Relaxed crystal structures

BaPtN (Cmcm), relaxed in r2SCAN+rVV10:
{"group": "Cmcm", "cell": {"a": 5.548, "b": 9.316, "c": 5.223}, "sites": [["Ba", "4c", 0, 0.6864, 0.25], ["Pt", "4a", 0, 0, 0], ["N", "4c", 0, 0.1647, 0.25]]}

KPtSe (P-6m2), relaxed in r2SCAN:
{"group": "P-6m2", "cell": {"a": 4.214, "c": 5.025}, "sites": [["K", "1a", 0, 0, 0], ["Pt", "1d", "1/3", "2/3", 0.5], ["Se", "1f", "2/3", "1/3", 0.5]]}

K3Pt4Ge2 (P-62m), relaxed in r2SCAN+rVV10:
{"group": "P-62m", "cell": {"a": 7.242, "c": 5.115}, "sites": [["K", "3f", 0.6887, 0, 0], ["Pt", "3g", 0.3492, 0, 0.5], ["Pt", "1b", 0, 0, 0.5], ["Ge", "2d", "1/3", "2/3", 0.5]]}

Ti2Pt2BeSi (P21/m), relaxed in r2SCAN+rVV10:
{"group": "P2_1/m", "cell": {"a": 6.124, "b": 3.774, "c": 7.244, "beta": 90.15}, "sites": [["Ti", "2e", 0.0271, 0.25, 0.6819], ["Ti", "2e", 0.5232, 0.25, 0.8156], ["Pt", "2e", 0.1698, 0.25, 0.0484], ["Pt", "2e", 0.6526, 0.25, 0.42], ["Be", "2e", 0.7875, 0.25, 0.1223], ["Si", "2e", 0.257, 0.25, 0.3744]]}

Ti2Pt2BeSi (Pmc21), no spin, relaxed in r2SCAN+rVV10:
{"group": "Pmc2_1", "cell": {"a": 3.751, "b": 7.227, "c": 6.16}, "sites": [["Ti", "2a", 0, 0.4274, 0.025], ["Ti", "2b", 0.5, 0.0683, 0.9749], ["Pt", "2a", 0, 0.8252, 0.1486], ["Pt", "2b", 0.5, 0.6975, 0.832], ["Be", "2a", 0, 0.8785, 0.7746], ["Si", "2b", 0.5, 0.6277, 0.2304]]}

Ti3Pt2Be (P21/m), relaxed in r2SCAN+rVV10:
{"group": "P2_1/m", "cell": {"a": 5.898, "b": 4.159, "c": 7.372, "beta": 88.04}, "sites": [["Ti", "2e", -0.0011, 0.25, 0.7401], ["Ti", "2e", 0.4909, 0.25, 0.8251], ["Pt", "2e", 0.2205, 0.25, 0.0919], ["Pt", "2e", 0.7594, 0.25, 0.3915], ["Be", "2e", 0.812, 0.25, 0.078], ["Ti", "2e", 0.3238, 0.25, 0.4263]]}

Ti2Pt2BeSi (P4mm), no spin, relaxed in r2SCAN+rVV10:
{"group": "P4mm", "cell": {"a": 3.74, "c": 6.299}, "sites": [["Pt", "2c", 0.5, 0, 0], ["Be", "1a", 0, 0, 0.2326], ["Si", "1b", 0.5, 0.5, 0.7279], ["Ti", "1b", 0.5, 0.5, 0.3237], ["Ti", "1a", 0, 0, 0.651]]}

YPtSi (Pnma), relaxed in r2SCAN+rVV10:
{"group": "Pnma", "cell": {"a": 6.98, "b": 4.268, "c": 7.434}, "sites": [["Y", "4c", -0.0032, 0.25, 0.7013], ["Pt", "4c", 0.1992, 0.25, 0.0842], ["Si", "4c", 0.8131, 0.25, 0.0882]]}
